Relaxed surfaces of SbTiVO6 (P42nm)

Miller indices refer to the conventional cell with roughly a = 4.6 Å, c = 9.1 Å. A slab's termination, or an adsorbate's site, needn't be the most stable one. Unless it was free, the lattice is the bulk crystal's, which may come from another functional.

A (110) slab with O2H added as an adsorbate (1 H, 74 O, 12 Sb, 12 Ti and 12 V atoms, net moment 1 μB), relaxed in r2SCAN+U with the first 36 atoms held:
111
Lattice="6.5359 0 0 0 18.2895 0 0 0 23.825" pbc="T T F"
O 6.509 1.514 6.158
O 0.025 4.589 6.239
O 6.511 7.582 6.217
O 6.509 10.659 6.158
O 0.026 13.734 6.239
O 6.512 16.726 6.217
Ti 6.484 3.016 7.235
Sb 3.286 4.609 7.2
V 0.003 6.098 7.212
Ti 6.484 12.162 7.235
Sb 3.285 13.753 7.2
V 0.003 15.243 7.213
O 4.47 0.032 7.256
O 2.012 2.706 7.257
O 1.978 6.316 7.311
O 4.536 6.25 7.292
O 2.011 9.11 7.348
O 4.469 9.178 7.256
O 2.012 11.852 7.257
O 4.536 15.394 7.292
O 1.979 15.461 7.312
O 2.011 18.255 7.348
Sb 6.524 0.01 7.393
O 4.572 2.912 7.378
Sb 6.523 9.156 7.393
O 4.572 12.057 7.379
V 3.262 1.539 7.563
Ti 3.245 7.636 7.581
V 3.262 10.685 7.563
Ti 3.246 16.78 7.582
O 6.53 1.505 8.703
O 0.05 4.592 8.672
O 6.481 7.666 8.72
O 6.53 10.649 8.703
O 0.05 13.737 8.673
O 6.481 16.81 8.72
O 3.261 4.538 9.28
O 3.249 13.662 9.299
O 3.289 1.554 9.417
O 3.291 7.674 9.411
O 3.288 10.699 9.425
O 3.282 16.79 9.406
O 1.304 6.13 10.65
V 3.276 6.059 10.643
V 6.535 10.677 10.641
Sb 0.012 13.741 10.641
Ti 6.514 16.803 10.65
Sb 3.256 0.033 10.653
V 0 1.53 10.657
O 1.339 3.08 10.658
O 5.235 3.105 10.665
Ti 3.288 3.229 10.665
Sb 0.032 4.587 10.661
O 5.256 6.1 10.664
Ti 6.525 7.659 10.653
O 1.305 9.098 10.664
O 5.224 9.115 10.681
Sb 3.262 9.207 10.701
O 1.313 12.241 10.691
O 5.233 12.253 10.683
Ti 3.275 12.354 10.743
V 3.266 15.179 10.652
O 1.288 15.279 10.663
O 5.246 15.256 10.65
O 1.304 18.24 10.654
O 5.212 18.257 10.665
O 3.284 1.543 11.908
O 3.283 7.625 11.901
O 3.274 16.791 11.898
O 3.26 4.528 12.04
O 3.254 10.691 11.977
O 3.275 13.696 12.051
O 0.01 1.5 12.616
O 6.531 7.633 12.597
O 6.53 10.645 12.615
O 6.497 16.812 12.607
O 0.065 4.582 12.657
O 6.533 13.788 12.653
Ti 3.284 7.608 13.722
Ti 3.228 16.745 13.711
V 3.272 1.518 13.765
Sb 6.524 0.008 13.916
O 4.585 2.883 13.941
Sb 0.009 9.116 13.914
O 1.937 12.113 13.89
O 4.607 12.091 13.91
Ti 0.005 12.156 13.905
O 1.916 15.436 13.937
O 4.605 15.443 13.948
O 4.563 6.22 14.015
O 2.006 6.284 14.017
O 2.024 9.083 13.955
O 4.536 9.098 13.988
V 3.283 10.635 14.003
O 2.01 18.225 13.992
O 2.024 2.686 14.079
Ti 6.497 3.005 14.094
Sb 3.301 4.591 14.121
V 0.032 6.074 14.108
V 6.501 15.251 14.123
O 4.475 18.285 14.065
Sb 3.269 13.647 14.194
O 0.042 4.56 15.093
O 0.004 7.551 15.106
O 0.05 10.66 15.129
O 6.521 13.876 15.086
O 6.529 16.679 15.124
O 6.513 1.486 15.17
O 3.142 10.712 15.805
H 1.251 10.717 16.062
O 2.089 10.799 16.655

A (110) slab with O2H added as an adsorbate (1 H, 74 O, 12 Sb, 12 Ti and 12 V atoms, net moment 1 μB), relaxed in r2SCAN+U with the first 36 atoms held:
111
Lattice="6.5359 0 0 0 18.2895 0 0 0 23.825" pbc="T T F"
O 6.509 1.514 6.158
O 0.025 4.589 6.239
O 6.511 7.582 6.217
O 6.509 10.659 6.158
O 0.026 13.734 6.239
O 6.512 16.726 6.217
Ti 6.484 3.016 7.235
Sb 3.286 4.609 7.2
V 0.003 6.098 7.212
Ti 6.484 12.162 7.235
Sb 3.285 13.753 7.2
V 0.003 15.243 7.213
O 4.47 0.032 7.256
O 2.012 2.706 7.257
O 1.978 6.316 7.311
O 4.536 6.25 7.292
O 2.011 9.11 7.348
O 4.469 9.178 7.256
O 2.012 11.852 7.257
O 4.536 15.394 7.292
O 1.979 15.461 7.312
O 2.011 18.255 7.348
Sb 6.524 0.01 7.393
O 4.572 2.912 7.378
Sb 6.523 9.156 7.393
O 4.572 12.057 7.379
V 3.262 1.539 7.563
Ti 3.245 7.636 7.581
V 3.262 10.685 7.563
Ti 3.246 16.78 7.582
O 6.53 1.505 8.703
O 0.05 4.592 8.672
O 6.481 7.666 8.72
O 6.53 10.649 8.703
O 0.05 13.737 8.673
O 6.481 16.81 8.72
O 3.255 4.53 9.285
O 3.25 13.664 9.281
O 3.288 1.549 9.415
O 3.287 7.674 9.41
O 3.286 10.696 9.425
O 3.285 16.798 9.409
V 3.273 6.049 10.643
O 1.299 6.131 10.644
O 5.251 6.106 10.647
Ti 6.524 7.659 10.643
Sb 0.013 13.732 10.647
V 3.269 15.19 10.633
Sb 3.261 0.04 10.662
V 0 1.533 10.655
O 1.321 3.087 10.686
O 5.239 3.106 10.683
Ti 3.282 3.241 10.707
Sb 0.022 4.596 10.655
O 1.306 9.099 10.658
O 5.22 9.115 10.676
Sb 3.261 9.201 10.707
V 6.533 10.673 10.658
O 1.322 12.238 10.672
Ti 3.275 12.319 10.683
O 5.225 12.25 10.667
O 1.292 15.273 10.662
O 5.249 15.253 10.656
Ti 6.522 16.799 10.656
O 1.306 18.239 10.669
O 5.22 18.251 10.682
O 3.277 1.544 11.912
O 3.277 7.622 11.891
O 3.272 16.783 11.918
O 3.268 4.529 12.048
O 3.255 10.697 11.97
O 3.275 13.697 12.004
O 0.003 1.491 12.64
O 6.533 7.641 12.583
O 6.532 10.663 12.612
O 6.521 16.784 12.616
O 0.024 4.647 12.665
O 0.005 13.754 12.651
Ti 3.281 7.586 13.703
Ti 3.265 16.752 13.738
V 3.273 1.474 13.786
O 1.935 6.28 13.937
O 4.619 6.267 13.941
Sb 0.007 9.139 13.873
O 1.988 12.114 13.948
Sb 6.535 18.261 13.941
O 1.962 2.918 14.008
O 4.601 2.949 13.982
Ti 0.003 2.97 14.045
O 2.024 9.07 13.958
O 4.533 9.085 13.977
V 3.28 10.64 14.017
O 4.566 12.098 13.963
Ti 0.006 12.225 14.03
Sb 3.276 13.688 14.018
O 2.01 15.333 14.03
O 4.533 15.335 14.033
O 2.013 18.198 14.043
V 0.016 6.077 14.102
V 0.001 15.225 14.118
O 4.515 18.213 14.068
Sb 3.274 4.498 14.218
O 0.019 4.717 15.108
O 0.009 7.525 15.086
O 0.062 10.637 15.141
O 0.003 13.708 15.103
O 0.003 16.673 15.123
O 6.535 1.5 15.155
O 3.16 10.619 15.838
H 1.257 10.616 16.057
O 2.095 10.614 16.666

A (110) slab with O2H added as an adsorbate (1 H, 74 O, 12 Sb, 12 Ti and 12 V atoms, net moment 1 μB), relaxed in r2SCAN+U with the first 36 atoms held:
111
Lattice="6.5359 0 0 0 18.2895 0 0 0 23.825" pbc="T T F"
O 6.509 1.514 6.158
O 0.025 4.589 6.239
O 6.511 7.582 6.217
O 6.509 10.659 6.158
O 0.026 13.734 6.239
O 6.512 16.726 6.217
Ti 6.484 3.016 7.235
Sb 3.286 4.609 7.2
V 0.003 6.098 7.212
Ti 6.484 12.162 7.235
Sb 3.285 13.753 7.2
V 0.003 15.243 7.213
O 4.47 0.032 7.256
O 2.012 2.706 7.257
O 1.978 6.316 7.311
O 4.536 6.25 7.292
O 2.011 9.11 7.348
O 4.469 9.178 7.256
O 2.012 11.852 7.257
O 4.536 15.394 7.292
O 1.979 15.461 7.312
O 2.011 18.255 7.348
Sb 6.524 0.01 7.393
O 4.572 2.912 7.378
Sb 6.523 9.156 7.393
O 4.572 12.057 7.379
V 3.262 1.539 7.563
Ti 3.245 7.636 7.581
V 3.262 10.685 7.563
Ti 3.246 16.78 7.582
O 6.53 1.505 8.703
O 0.05 4.592 8.672
O 6.481 7.666 8.72
O 6.53 10.649 8.703
O 0.05 13.737 8.673
O 6.481 16.81 8.72
O 3.26 4.538 9.278
O 3.247 13.664 9.278
O 3.288 1.55 9.42
O 3.29 7.678 9.414
O 3.286 10.694 9.426
O 3.282 16.797 9.409
O 1.303 6.13 10.647
V 3.276 6.062 10.642
Sb 0.012 13.734 10.645
V 3.266 15.191 10.632
O 5.245 15.254 10.648
Sb 3.255 0.033 10.665
V 0 1.528 10.661
O 1.338 3.079 10.659
O 5.234 3.103 10.665
Ti 3.287 3.229 10.66
Sb 0.031 4.587 10.662
O 5.256 6.1 10.661
Ti 6.526 7.658 10.653
O 1.308 9.1 10.666
O 5.222 9.115 10.683
Sb 3.263 9.203 10.717
V 6.535 10.676 10.658
O 1.322 12.239 10.67
Ti 3.275 12.321 10.677
O 5.223 12.252 10.663
O 1.289 15.278 10.665
Ti 6.513 16.798 10.657
O 1.305 18.236 10.665
O 5.211 18.253 10.672
O 3.283 1.548 11.912
O 3.282 7.623 11.909
O 3.279 16.783 11.921
O 3.26 4.535 12.034
O 3.256 10.71 11.971
O 3.274 13.708 12
O 0.005 1.497 12.62
O 6.534 7.638 12.592
O 6.529 10.674 12.615
O 6.533 13.761 12.645
O 6.49 16.798 12.614
O 0.063 4.586 12.655
Ti 3.283 7.633 13.732
Ti 3.246 16.778 13.741
V 3.267 1.535 13.767
Sb 6.525 0.008 13.927
O 4.579 2.894 13.948
O 2.026 9.103 13.947
Sb 0.007 9.15 13.886
O 1.984 12.139 13.943
O 4.56 6.234 14.021
O 2.009 6.297 14.023
O 4.535 9.117 13.975
V 3.277 10.672 14.016
O 4.562 12.127 13.97
Ti 0.002 12.239 14.018
Sb 3.269 13.716 14.011
O 1.998 15.365 14.027
O 4.521 15.364 14.048
O 2.013 18.224 13.985
O 4.473 -0.001 14.063
O 2.018 2.693 14.076
Ti 6.491 3.019 14.096
Sb 3.298 4.613 14.111
V 0.03 6.099 14.109
V 6.524 15.249 14.122
O 0.038 4.577 15.089
O 0.005 7.579 15.09
O 0.06 10.673 15.135
O 0 13.744 15.092
O 6.525 16.72 15.112
O 6.511 1.501 15.167
O 3.155 10.657 15.834
H 1.255 10.637 16.057
O 2.089 10.599 16.665

A (110) slab with O2H added as an adsorbate (1 H, 74 O, 12 Sb, 12 Ti and 12 V atoms, net moment 1 μB), relaxed in r2SCAN+U with the first 36 atoms held:
111
Lattice="6.5359 0 0 0 18.2895 0 0 0 23.825" pbc="T T F"
O 6.509 1.514 6.158
O 0.025 4.589 6.239
O 6.511 7.582 6.217
O 6.509 10.659 6.158
O 0.026 13.734 6.239
O 6.512 16.726 6.217
Ti 6.484 3.016 7.235
Sb 3.286 4.609 7.2
V 0.003 6.098 7.212
Ti 6.484 12.162 7.235
Sb 3.285 13.753 7.2
V 0.003 15.243 7.213
O 4.47 0.032 7.256
O 2.012 2.706 7.257
O 1.978 6.316 7.311
O 4.536 6.25 7.292
O 2.011 9.11 7.348
O 4.469 9.178 7.256
O 2.012 11.852 7.257
O 4.536 15.394 7.292
O 1.979 15.461 7.312
O 2.011 18.255 7.348
Sb 6.524 0.01 7.393
O 4.572 2.912 7.378
Sb 6.523 9.156 7.393
O 4.572 12.057 7.379
V 3.262 1.539 7.563
Ti 3.245 7.636 7.581
V 3.262 10.685 7.563
Ti 3.246 16.78 7.582
O 6.53 1.505 8.703
O 0.05 4.592 8.672
O 6.481 7.666 8.72
O 6.53 10.649 8.703
O 0.05 13.737 8.673
O 6.481 16.81 8.72
O 3.259 4.533 9.283
O 3.252 13.681 9.272
O 3.284 1.553 9.428
O 3.292 7.678 9.415
O 3.289 10.664 9.417
O 3.283 16.802 9.409
O 1.304 6.123 10.632
O 5.252 6.097 10.649
Ti 6.529 7.663 10.631
V 0.004 10.687 10.642
O 1.326 12.238 10.638
O 5.228 12.25 10.641
V 3.267 15.179 10.625
Sb 3.255 0.025 10.673
V 6.534 1.529 10.656
O 1.329 3.084 10.678
O 5.237 3.109 10.68
Ti 3.286 3.225 10.653
Sb 0.028 4.597 10.65
V 3.275 6.068 10.657
O 1.304 9.091 10.679
O 5.233 9.104 10.7
Sb 3.267 9.19 10.74
Ti 3.279 12.299 10.685
Sb 0.016 13.725 10.659
O 5.248 15.25 10.658
O 1.288 15.277 10.67
Ti 6.513 16.784 10.66
O 1.303 18.243 10.678
O 5.213 18.262 10.68
O 3.289 1.55 11.92
O 3.269 7.6 11.925
O 3.266 10.748 11.925
O 3.28 16.771 11.919
O 3.253 4.519 12.045
O 3.265 13.676 12.009
O 0.006 7.563 12.586
O 0.032 10.704 12.586
O 6.482 16.791 12.611
O 0.002 1.502 12.653
O 0.055 4.617 12.664
O 0.01 13.71 12.653
O 4.581 9.088 13.693
Ti 3.241 16.743 13.748
V 3.261 1.511 13.77
Ti 3.324 7.7 13.799
Sb 0.023 9.14 13.8
O 1.991 9.057 13.796
O 4.592 2.916 13.955
O 4.567 6.215 13.986
O 1.935 6.261 13.974
V 3.274 10.606 14.031
Sb 3.264 13.673 14.019
O 1.988 15.376 14.028
O 4.519 15.367 14.05
O 2.011 18.242 13.979
Sb 6.523 18.251 13.952
O 4.466 0.02 14.07
O 2.023 2.696 14.102
Ti 6.491 2.951 14.06
Sb 3.312 4.598 14.094
V 0.101 6.078 14.093
O 1.982 12.095 14.088
O 4.565 12.12 14.062
Ti 6.533 12.154 14.07
V 6.519 15.193 14.138
O 0.045 4.68 15.082
O 6.499 7.526 15.057
O 6.525 10.59 15.084
O 0 13.767 15.114
O 6.519 16.729 15.141
O 6.505 1.512 15.167
O 3.396 10.074 15.829
O 3.371 8.605 15.924
H 4.188 8.465 16.426

A (110) slab with O2H added as an adsorbate (1 H, 74 O, 12 Sb, 12 Ti and 12 V atoms, net moment 1 μB), relaxed in r2SCAN+U with the first 36 atoms held:
111
Lattice="6.5359 0 0 0 18.2895 0 0 0 23.825" pbc="T T F"
O 6.509 1.514 6.158
O 0.025 4.589 6.239
O 6.511 7.582 6.217
O 6.509 10.659 6.158
O 0.026 13.734 6.239
O 6.512 16.726 6.217
Ti 6.484 3.016 7.235
Sb 3.286 4.609 7.2
V 0.003 6.098 7.212
Ti 6.484 12.162 7.235
Sb 3.285 13.753 7.2
V 0.003 15.243 7.213
O 4.47 0.032 7.256
O 2.012 2.706 7.257
O 1.978 6.316 7.311
O 4.536 6.25 7.292
O 2.011 9.11 7.348
O 4.469 9.178 7.256
O 2.012 11.852 7.257
O 4.536 15.394 7.292
O 1.979 15.461 7.312
O 2.011 18.255 7.348
Sb 6.524 0.01 7.393
O 4.572 2.912 7.378
Sb 6.523 9.156 7.393
O 4.572 12.057 7.379
V 3.262 1.539 7.563
Ti 3.245 7.636 7.581
V 3.262 10.685 7.563
Ti 3.246 16.78 7.582
O 6.53 1.505 8.703
O 0.05 4.592 8.672
O 6.481 7.666 8.72
O 6.53 10.649 8.703
O 0.05 13.737 8.673
O 6.481 16.81 8.72
O 3.258 4.537 9.28
O 3.25 13.675 9.27
O 3.283 1.55 9.423
O 3.294 7.676 9.414
O 3.288 10.679 9.433
O 3.279 16.799 9.412
O 1.301 6.123 10.636
Ti 6.532 7.653 10.646
V 0.005 10.686 10.646
O 1.329 12.247 10.645
Ti 3.276 12.32 10.639
O 5.222 12.257 10.646
V 3.264 15.196 10.636
O 5.243 15.255 10.65
Sb 3.253 0.034 10.67
V 6.533 1.528 10.662
O 1.335 3.076 10.66
O 5.228 3.103 10.664
Ti 3.284 3.229 10.658
Sb 0.027 4.586 10.661
V 3.274 6.064 10.652
O 5.255 6.098 10.658
O 1.312 9.102 10.668
O 5.229 9.114 10.691
Sb 3.27 9.179 10.739
Sb 0.013 13.736 10.654
O 1.289 15.281 10.665
Ti 6.509 16.799 10.66
O 1.303 18.237 10.674
O 5.208 18.256 10.672
O 3.283 1.549 11.917
O 3.264 7.598 11.926
O 3.281 16.782 11.927
O 3.252 4.535 12.041
O 3.261 10.727 11.955
O 3.264 13.695 11.996
O 6.525 1.496 12.627
O 0.016 7.61 12.58
O 0.03 10.724 12.585
O 0.004 13.747 12.649
O 6.479 16.793 12.612
O 0.058 4.573 12.654
O 4.55 9.167 13.68
V 3.258 1.536 13.773
Ti 3.278 7.665 13.796
Sb 0.011 9.17 13.818
O 2.014 9.155 13.793
Ti 3.245 16.78 13.75
V 3.286 10.639 13.938
Sb 6.518 18.286 13.935
O 4.566 2.904 13.966
O 4.544 6.252 14.043
O 2.009 12.119 14.005
O 4.533 12.137 13.994
Sb 3.258 13.711 13.991
O 1.996 15.358 14.03
O 2.007 18.228 13.987
O 2.005 2.699 14.075
Ti 6.477 3.017 14.08
Sb 3.274 4.624 14.102
V 0.017 6.114 14.116
O 1.985 6.339 14.06
Ti 0.003 12.188 14.072
V 6.52 15.219 14.122
O 4.511 15.345 14.06
O 4.466 18.287 14.07
O 0.028 4.616 15.079
O 6.471 7.659 15.076
O 6.515 10.655 15.093
O 0.003 13.746 15.107
O 6.52 16.716 15.11
O 6.502 1.509 15.159
O 3.406 10.142 15.719
O 3.462 8.733 15.95
H 4.386 8.636 16.254

A (110) slab with O2H added as an adsorbate (1 H, 74 O, 12 Sb, 12 Ti and 12 V atoms, net moment 1 μB), relaxed in r2SCAN+U with the first 36 atoms held:
111
Lattice="6.5359 0 0 0 18.2895 0 0 0 23.825" pbc="T T F"
O 6.509 1.514 6.158
O 0.025 4.589 6.239
O 6.511 7.582 6.217
O 6.509 10.659 6.158
O 0.026 13.734 6.239
O 6.512 16.726 6.217
Ti 6.484 3.016 7.235
Sb 3.286 4.609 7.2
V 0.003 6.098 7.212
Ti 6.484 12.162 7.235
Sb 3.285 13.753 7.2
V 0.003 15.243 7.213
O 4.47 0.032 7.256
O 2.012 2.706 7.257
O 1.978 6.316 7.311
O 4.536 6.25 7.292
O 2.011 9.11 7.348
O 4.469 9.178 7.256
O 2.012 11.852 7.257
O 4.536 15.394 7.292
O 1.979 15.461 7.312
O 2.011 18.255 7.348
Sb 6.524 0.01 7.393
O 4.572 2.912 7.378
Sb 6.523 9.156 7.393
O 4.572 12.057 7.379
V 3.262 1.539 7.563
Ti 3.245 7.636 7.581
V 3.262 10.685 7.563
Ti 3.246 16.78 7.582
O 6.53 1.505 8.703
O 0.05 4.592 8.672
O 6.481 7.666 8.72
O 6.53 10.649 8.703
O 0.05 13.737 8.673
O 6.481 16.81 8.72
O 3.249 13.679 9.242
O 3.257 4.538 9.284
O 3.284 1.547 9.426
O 3.292 7.688 9.421
O 3.289 10.651 9.422
O 3.283 16.812 9.411
O 1.3 6.119 10.64
O 1.328 12.248 10.63
Ti 3.279 12.251 10.6
O 5.226 12.26 10.633
V 3.267 15.192 10.582
Sb 3.255 0.035 10.675
V 6.533 1.523 10.666
O 1.332 3.071 10.666
O 5.227 3.094 10.668
Ti 3.282 3.236 10.657
Sb 0.024 4.584 10.663
V 3.274 6.075 10.663
O 5.254 6.096 10.656
Ti 6.532 7.654 10.652
O 1.309 9.107 10.684
O 5.233 9.12 10.704
V 0.006 10.688 10.65
Sb 0.016 13.732 10.651
O 1.292 15.278 10.663
O 5.245 15.251 10.652
Ti 6.513 16.791 10.657
O 1.306 18.225 10.683
O 5.209 18.243 10.687
Sb 3.271 9.177 10.781
O 3.277 1.538 11.926
O 3.266 7.592 11.949
O 3.264 10.782 11.926
O 3.265 13.694 11.912
O 3.279 16.764 11.944
O 3.256 4.53 12.044
O 6.529 1.468 12.628
O 0.011 7.597 12.579
O 0.032 10.751 12.604
O 6.49 16.758 12.624
O 0.043 4.565 12.66
O 0.012 13.73 12.656
O 4.566 9.137 13.689
V 3.265 1.548 13.779
O 1.983 9.116 13.799
Sb 0.003 9.162 13.816
Sb 3.266 13.71 13.828
Ti 3.256 16.801 13.755
Ti 3.272 7.7 13.852
Sb 6.521 18.262 13.935
O 4.562 2.863 13.993
O 2.015 18.173 13.995
O 1.998 2.695 14.065
Ti 6.483 3.011 14.098
Sb 3.263 4.647 14.103
V 0.011 6.109 14.115
O 4.536 6.239 14.061
O 1.989 6.299 14.059
V 3.281 10.623 14.054
Ti 0.002 12.201 14.091
O 4.533 12.276 14.133
O 2.044 15.247 14.103
O 4.478 15.24 14.118
O 4.474 18.231 14.061
O 2.019 12.266 14.161
V 6.528 15.184 14.154
O 0.023 4.58 15.086
O 6.484 7.625 15.07
O 6.525 10.667 15.081
O 6.523 16.704 15.119
O 6.512 1.475 15.161
O 0.002 13.772 15.152
O 3.406 10.104 15.848
O 3.4 8.635 15.939
H 4.265 8.491 16.357

A (110) slab (72 O, 12 Sb, 12 Ti and 12 V atoms, net moment 2 μB), relaxed in r2SCAN+U with the first 36 atoms held:
108
Lattice="6.5359 0 0 0 18.2895 0 0 0 23.825" pbc="T T F"
O 6.509 1.514 6.158
O 0.025 4.589 6.239
O 6.511 7.582 6.217
O 6.509 10.659 6.158
O 0.026 13.734 6.239
O 6.512 16.726 6.217
Ti 6.484 3.016 7.235
Sb 3.286 4.609 7.2
V 0.003 6.098 7.212
Ti 6.484 12.162 7.235
Sb 3.285 13.753 7.2
V 0.003 15.243 7.213
O 4.47 0.032 7.256
O 2.012 2.706 7.257
O 1.978 6.316 7.311
O 4.536 6.25 7.292
O 2.011 9.11 7.348
O 4.469 9.178 7.256
O 2.012 11.852 7.257
O 4.536 15.394 7.292
O 1.979 15.461 7.312
O 2.011 18.255 7.348
Sb 6.524 0.01 7.393
O 4.572 2.912 7.378
Sb 6.523 9.156 7.393
O 4.572 12.057 7.379
V 3.262 1.539 7.563
Ti 3.245 7.636 7.581
V 3.262 10.685 7.563
Ti 3.246 16.78 7.582
O 6.53 1.505 8.703
O 0.05 4.592 8.672
O 6.481 7.666 8.72
O 6.53 10.649 8.703
O 0.05 13.737 8.673
O 6.481 16.81 8.72
O 3.26 4.538 9.282
O 3.248 13.677 9.268
O 3.287 1.55 9.42
O 3.293 7.653 9.413
O 3.288 10.694 9.417
O 3.281 16.797 9.411
Ti 3.278 12.352 10.633
V 3.266 15.204 10.643
O 5.243 15.254 10.646
Sb 3.255 0.033 10.668
V 6.535 1.527 10.665
O 1.338 3.08 10.661
O 5.232 3.105 10.667
Ti 3.286 3.228 10.66
Sb 0.03 4.586 10.663
O 1.303 6.134 10.655
V 3.276 6.056 10.663
O 5.256 6.105 10.671
Ti 6.527 7.657 10.667
O 1.313 9.101 10.658
O 5.221 9.115 10.676
Sb 3.265 9.181 10.676
V 0.002 10.677 10.666
O 1.328 12.236 10.662
O 5.222 12.249 10.657
Sb 0.014 13.735 10.661
O 1.291 15.279 10.661
Ti 6.512 16.8 10.664
O 1.305 18.237 10.664
O 5.209 18.256 10.67
O 3.282 1.55 11.91
O 3.278 7.647 11.924
O 3.267 10.706 11.909
O 3.278 16.785 11.925
O 3.258 4.538 12.039
O 3.268 13.701 11.993
O 0.002 1.493 12.623
O 6.534 7.667 12.606
O 0.004 10.664 12.63
O 0.001 13.753 12.648
O 6.487 16.797 12.607
O 0.063 4.591 12.653
V 3.267 1.533 13.765
Ti 3.279 7.632 13.753
V 3.274 10.647 13.792
Ti 3.243 16.777 13.753
Sb 6.523 0 13.935
O 4.576 2.895 13.944
Sb 0.007 9.16 13.937
O 4.555 6.238 14.024
O 2.004 6.3 14.03
O 2.029 9.116 14.048
O 1.982 12.164 14.013
O 4.553 12.168 14.015
Sb 3.263 13.708 14.008
O 1.998 15.362 14.035
O 2.011 18.232 13.987
O 4.47 0.007 14.061
O 2.017 2.701 14.071
Ti 6.493 3.013 14.096
Sb 3.295 4.605 14.12
V 0.028 6.099 14.114
O 4.524 9.118 14.059
Ti 0.001 12.206 14.092
V 6.52 15.228 14.126
O 4.512 15.357 14.055
O 0.034 4.576 15.088
O 0 7.569 15.109
O 0.006 10.69 15.149
O 6.533 13.772 15.12
O 6.519 16.73 15.112
O 6.509 1.506 15.168
